Relaxed structures from a DFT study of Ru substituting for Al at the Σ3 (111)[1-10] symmetric tilt grain boundary in CsCl-type NiAl

They can include metastable forms and reference structures, such as a clean host or a free molecule. Learned potentials proposed many of the starting structures, and made any amorphous part.

A slab (Al63Ni64Ru, net moment 2.3 μB), relaxed in r2SCAN with the first 20 atoms held:
128
Lattice="8.0999 0 0 4.05 7.0148 0 0 0 38.69" pbc="T T F"
Al 3.035 1.76 18.097
Al 7.085 1.76 18.097
Al 5.06 5.267 18.097
Al 9.11 5.267 18.097
Ni 5.06 2.929 18.69
Ni 9.11 2.929 18.69
Ni 7.085 6.436 18.69
Ni 11.135 6.436 18.69
Al 1.01 0.59 19.867
Al 5.06 0.59 19.867
Al 3.035 4.098 19.867
Al 7.085 4.098 19.867
Ni 5.06 2.929 21.057
Ni 9.11 2.929 21.057
Ni 7.085 6.436 21.057
Ni 11.135 6.436 21.057
Al 3.035 1.76 21.625
Al 7.085 1.76 21.625
Al 5.06 5.267 21.625
Al 9.11 5.267 21.625
Ru 5.06 2.924 6.511
Al 9.11 2.944 6.538
Al 7.101 6.423 6.538
Al 11.119 6.423 6.538
Ni 1.01 0.587 7.364
Ni 5.06 0.58 7.355
Ni 3.031 4.096 7.355
Ni 7.089 4.096 7.355
Al 3.05 1.765 8.012
Al 7.069 1.764 8.012
Al 5.06 5.246 8.013
Al 9.11 5.263 8.044
Ni 5.06 2.925 8.999
Ni 9.11 2.92 8.973
Ni 7.082 6.433 8.974
Ni 11.138 6.433 8.974
Al 1.01 0.588 9.768
Al 5.06 0.578 9.786
Al 3.026 4.1 9.786
Al 7.094 4.1 9.787
Ni 3.035 1.757 10.577
Ni 7.085 1.757 10.577
Ni 5.06 5.264 10.578
Ni 9.11 5.265 10.601
Al 5.06 2.927 11.431
Al 9.11 2.926 11.428
Al 7.084 6.435 11.429
Al 11.136 6.435 11.429
Ni 1.01 0.59 12.253
Ni 5.06 0.588 12.272
Ni 3.034 4.097 12.271
Ni 7.086 4.097 12.271
Al 3.035 1.758 13.08
Al 7.085 1.758 13.08
Al 5.06 5.266 13.079
Al 9.11 5.265 13.088
Ni 5.06 2.927 13.89
Ni 9.11 2.926 13.888
Ni 7.084 6.435 13.889
Ni 11.136 6.435 13.889
Al 1.01 0.589 14.744
Al 5.06 0.588 14.749
Al 3.034 4.097 14.749
Al 7.086 4.097 14.749
Ni 3.035 1.757 15.568
Ni 7.085 1.757 15.568
Ni 5.06 5.265 15.567
Ni 9.11 5.265 15.576
Al 5.06 2.927 16.343
Al 9.11 2.926 16.342
Al 7.084 6.435 16.342
Al 11.136 6.435 16.342
Ni 1.01 0.59 17.28
Ni 5.06 0.59 17.28
Ni 3.035 4.098 17.279
Ni 7.085 4.098 17.279
Ni 1.01 0.59 22.46
Ni 5.06 0.59 22.46
Ni 3.035 4.097 22.461
Ni 7.085 4.097 22.461
Al 5.06 2.926 23.397
Al 9.11 2.926 23.397
Al 7.085 6.434 23.397
Al 11.135 6.434 23.397
Ni 3.035 1.756 24.157
Ni 7.085 1.756 24.157
Ni 5.06 5.264 24.157
Ni 9.11 5.264 24.156
Al 1.01 0.587 24.991
Al 5.06 0.587 24.991
Al 3.035 4.094 24.991
Al 7.085 4.094 24.991
Ni 5.06 2.926 25.845
Ni 9.11 2.926 25.845
Ni 7.085 6.433 25.845
Ni 11.135 6.433 25.845
Al 3.035 1.755 26.653
Al 7.085 1.755 26.653
Al 5.06 5.263 26.653
Al 9.11 5.263 26.653
Ni 1.01 0.586 27.467
Ni 5.06 0.586 27.467
Ni 3.035 4.093 27.467
Ni 7.085 4.093 27.467
Al 5.06 2.925 28.33
Al 9.11 2.925 28.331
Al 7.085 6.432 28.331
Al 11.135 6.432 28.331
Ni 3.035 1.755 29.136
Ni 7.085 1.755 29.136
Ni 5.06 5.262 29.136
Ni 9.11 5.262 29.136
Al 1.01 0.586 29.916
Al 5.06 0.586 29.916
Al 3.035 4.093 29.916
Al 7.085 4.093 29.916
Ni 5.06 2.923 30.857
Ni 9.11 2.923 30.857
Ni 7.085 6.431 30.857
Ni 11.135 6.431 30.857
Al 3.035 1.754 31.673
Al 7.085 1.754 31.673
Al 5.06 5.262 31.673
Al 9.11 5.262 31.673
Ni 1.01 0.585 32.183
Ni 5.06 0.585 32.183
Ni 3.035 4.093 32.183
Ni 7.085 4.093 32.183
